Relaxed structures: LaMnSbO6

Films of LaMnSbO6 with (11-20) faces were cut to different thicknesses. Each has the bulk's composition, and bare surfaces. Indices refer to the conventional cell of the ordered crystal (P312). The in-plane lattice was held at the bulk's, and all atoms relaxed.

LaMnSbO6 (P312), spin-polarized, relaxed in HSE06:
{"group": "P312", "cell": {"a": 5.112, "c": 5.216}, "sites": [["La", "1a", 0, 0, 0], ["Mn", "1d", "1/3", "2/3", 0.5], ["O", "6l", 0.0114, 0.3793, 0.294], ["Sb", "1f", "2/3", "1/3", 0.5]]}

The (11-20) surface of LaMnSbO6 (P312), 5.1 Å film, spin-polarized, relaxed in HSE06:
18
Lattice="5.2155 0 0 0 8.8535 0 0 0 17.5746" pbc="T T F"
O 1.121 6.2 6.457
O 1.503 2.836 7.057
O 1.01 0.199 7.372
Sb 2.074 7.393 7.503
Mn 2.292 1.488 7.716
O 3.448 8.724 7.685
La 0.272 4.531 7.972
O 3.389 5.953 8.108
O 3.864 2.517 8.32
O 1.351 6.944 9.255
O 1.827 1.526 9.466
La 4.943 0.104 9.603
O 1.768 4.298 9.89
Mn 2.924 5.915 9.859
Sb 3.142 2.966 10.071
O 4.205 4.626 10.203
O 3.712 7.262 10.518
O 4.095 1.773 11.118

The (11-20) surface of LaMnSbO6 (P312), 5.1 Å film, spin-polarized, relaxed in PBEsol:
18
Lattice="5.1831 0 0 0 8.8657 0 0 0 17.5746" pbc="T T F"
O 1.028 6.217 6.426
O 1.528 2.866 7.12
O 0.988 0.241 7.357
Sb 2.03 7.399 7.474
Mn 2.299 1.484 7.743
O 3.439 8.737 7.664
La 0.278 4.564 7.993
O 3.312 5.892 8.068
O 3.9 2.496 8.338
O 1.283 6.929 9.237
O 1.871 1.459 9.506
La 4.905 0.131 9.582
Mn 2.885 5.916 9.832
O 1.744 4.304 9.911
Sb 3.153 2.967 10.1
O 4.195 4.674 10.217
O 3.655 7.299 10.455
O 4.155 1.784 11.149

The (11-20) surface of LaMnSbO6 (P312), 5.1 Å film, spin-polarized, relaxed in r2SCAN:
18
Lattice="5.2249 0 0 0 8.8757 0 0 0 17.5746" pbc="T T F"
O 1.086 6.232 6.427
O 1.534 2.859 7.085
O 1.01 0.217 7.366
Sb 2.063 7.412 7.483
Mn 2.316 1.486 7.73
O 3.459 8.74 7.674
La 0.274 4.551 7.966
O 3.362 5.942 8.082
O 3.905 2.503 8.339
O 1.319 6.941 9.236
O 1.863 1.504 9.492
La 4.951 0.113 9.609
Mn 2.909 5.924 9.845
O 1.766 4.302 9.901
Sb 3.162 2.974 10.091
O 4.215 4.655 10.208
O 3.691 7.297 10.49
O 4.139 1.794 11.147

The (11-20) surface of LaMnSbO6 (P312), 7.7 Å film, spin-polarized, relaxed in HSE06:
27
Lattice="5.2155 0 0 0 8.8535 0 0 0 20.1341" pbc="T T F"
O 1.455 6.087 6.581
O 1.543 2.753 6.728
O 1.404 0.098 6.909
La 0.163 4.381 7.538
Mn 2.366 1.49 7.562
Sb 2.372 7.393 7.573
O 3.61 8.835 8.045
O 3.637 2.734 8.412
O 3.575 6.035 8.417
O 1.48 1.635 9.138
O 1.469 7.174 9.285
O 1.492 4.488 9.473
La 0 0.007 10.067
Sb 2.608 2.978 10.067
Mn 2.608 5.904 10.067
O 3.723 4.488 10.661
O 3.746 7.174 10.849
O 3.735 1.635 10.996
O 1.578 2.734 11.722
O 1.64 6.035 11.717
O 1.606 8.835 12.09
Mn 2.849 1.49 12.572
La 5.053 4.381 12.597
Sb 2.844 7.393 12.561
O 3.811 0.098 13.225
O 3.672 2.753 13.406
O 3.76 6.087 13.553

The (11-20) surface of LaMnSbO6 (P312), 7.7 Å film, spin-polarized, relaxed in PBEsol:
27
Lattice="5.1831 0 0 0 8.8657 0 0 0 20.1341" pbc="T T F"
O 1.405 6.071 6.59
O 1.545 2.769 6.726
O 1.41 0.116 6.85
Mn 2.357 1.487 7.553
La 0.145 4.373 7.555
Sb 2.362 7.398 7.557
O 3.596 0.009 8.066
O 3.639 2.728 8.403
O 3.573 6.032 8.423
O 1.456 1.627 9.122
O 1.447 7.189 9.287
O 1.462 4.506 9.48
La 0 0.014 10.067
Sb 2.592 2.98 10.067
Mn 2.592 5.919 10.067
O 3.721 4.506 10.654
O 3.736 7.189 10.847
O 3.727 1.627 11.012
O 1.544 2.728 11.731
O 1.611 6.032 11.712
O 1.587 0.009 12.068
Mn 2.826 1.487 12.581
La 5.038 4.373 12.579
Sb 2.821 7.398 12.577
O 3.773 0.116 13.284
O 3.638 2.769 13.408
O 3.778 6.071 13.544

The (11-20) surface of LaMnSbO6 (P312), 7.7 Å film, spin-polarized, relaxed in r2SCAN:
27
Lattice="5.2249 0 0 0 8.8757 0 0 0 20.1341" pbc="T T F"
O 1.443 6.094 6.576
O 1.547 2.767 6.719
O 1.39 0.1 6.904
La 0.144 4.384 7.538
Mn 2.367 1.491 7.558
Sb 2.373 7.409 7.562
O 3.611 8.867 8.047
O 3.652 2.732 8.409
O 3.587 6.05 8.412
O 1.475 1.646 9.136
O 1.466 7.191 9.282
O 1.485 4.501 9.48
La 0 0.01 10.067
Sb 2.612 2.987 10.067
Mn 2.612 5.922 10.067
O 3.739 4.501 10.654
O 3.759 7.191 10.852
O 3.75 1.646 10.998
O 1.573 2.732 11.725
O 1.638 6.05 11.722
O 1.614 8.867 12.087
Mn 2.858 1.491 12.576
La 5.081 4.384 12.596
Sb 2.852 7.409 12.572
O 3.835 0.1 13.23
O 3.678 2.767 13.415
O 3.782 6.094 13.558

The (11-20) surface of LaMnSbO6 (P312), 10.2 Å film, spin-polarized, relaxed in HSE06:
36
Lattice="5.2155 0 0 0 8.8535 0 0 0 22.6936" pbc="T T F"
O 1.041 6.062 6.577
O 1.133 2.765 6.825
O 0.775 0.095 7.27
Mn 1.941 1.497 7.618
Sb 1.935 7.362 7.552
O 3.194 8.823 7.661
La 5.04 4.392 7.819
O 3.347 6.182 8.342
O 3.408 2.567 8.365
O 1.244 1.698 9.281
O 1.224 7.146 9.345
La 4.739 0.024 9.506
O 1.434 4.468 9.489
Mn 2.522 5.902 10.044
Sb 2.558 2.971 10.111
O 3.739 4.512 10.42
O 3.55 7.271 10.835
O 3.561 1.518 10.968
O 1.655 5.945 11.726
O 1.665 2.845 11.859
O 1.477 0.085 12.274
Mn 2.694 1.476 12.65
Sb 2.657 7.398 12.582
O 3.781 0.041 13.205
La 0.476 4.451 13.188
O 3.992 2.719 13.348
O 3.972 6.125 13.413
O 1.807 6.994 14.329
O 1.869 1.755 14.351
La 0.176 8.819 14.874
O 2.021 4.396 15.033
Sb 3.28 2.935 15.142
Mn 3.274 5.924 15.076
O 4.441 4.522 15.424
O 4.083 7.192 15.869
O 4.174 1.635 16.116

The (11-20) surface of LaMnSbO6 (P312), 10.2 Å film, spin-polarized, relaxed in PBEsol:
36
Lattice="5.1831 0 0 0 8.8657 0 0 0 22.6936" pbc="T T F"
O 0.937 6.042 6.556
O 1.091 2.801 6.875
O 0.696 0.126 7.228
Sb 1.853 7.366 7.51
Mn 1.886 1.486 7.625
O 3.131 8.852 7.595
La 4.945 4.405 7.852
O 3.297 6.205 8.312
O 3.393 2.518 8.364
O 1.218 1.652 9.308
O 1.15 7.157 9.331
La 4.639 0.04 9.45
O 1.39 4.471 9.487
Mn 2.475 5.919 10.015
Sb 2.534 2.968 10.121
O 3.725 4.543 10.363
O 3.514 7.293 10.793
O 3.564 1.514 10.994
O 1.619 5.947 11.7
O 1.67 2.86 11.901
O 1.458 0.111 12.33
Sb 2.649 7.401 12.573
Mn 2.708 1.486 12.679
O 3.794 0.038 13.207
La 0.544 4.473 13.244
O 4.033 2.724 13.363
O 3.965 6.085 13.385
O 1.79 6.951 14.329
O 1.886 1.772 14.381
La 0.239 8.838 14.841
O 2.053 4.419 15.099
Mn 3.297 5.919 15.069
Sb 3.33 2.933 15.184
O 4.487 4.559 15.466
O 4.092 7.233 15.818
O 4.246 1.609 16.137

The (11-20) surface of LaMnSbO6 (P312), 10.2 Å film, spin-polarized, relaxed in r2SCAN:
36
Lattice="5.2249 0 0 0 8.8757 0 0 0 22.6936" pbc="T T F"
O 1.153 6.063 6.579
O 1.222 2.768 6.793
O 0.858 0.086 7.261
Mn 2.022 1.494 7.617
Sb 2.036 7.38 7.56
O 3.287 8.864 7.706
La 5.131 4.382 7.783
O 3.494 2.579 8.372
O 3.462 6.208 8.37
O 1.285 1.732 9.262
O 1.304 7.161 9.354
O 1.518 4.492 9.455
La 4.841 0.018 9.576
Sb 2.617 2.986 10.11
Mn 2.595 5.918 10.058
O 3.807 4.516 10.497
O 3.597 7.291 10.877
O 3.573 1.507 10.985
O 1.652 5.945 11.709
O 1.628 2.853 11.816
O 1.418 0.078 12.197
Mn 2.63 1.48 12.636
Sb 2.608 7.424 12.584
La 0.384 4.456 13.118
O 3.707 0.054 13.238
O 3.921 2.723 13.339
O 3.94 6.17 13.432
O 1.763 1.77 14.324
O 1.731 7.017 14.321
La 0.094 8.819 14.911
O 1.938 4.427 14.987
Sb 3.189 2.942 15.134
Mn 3.203 5.931 15.077
O 4.367 4.524 15.432
O 4.002 7.206 15.901
O 4.072 1.625 16.114
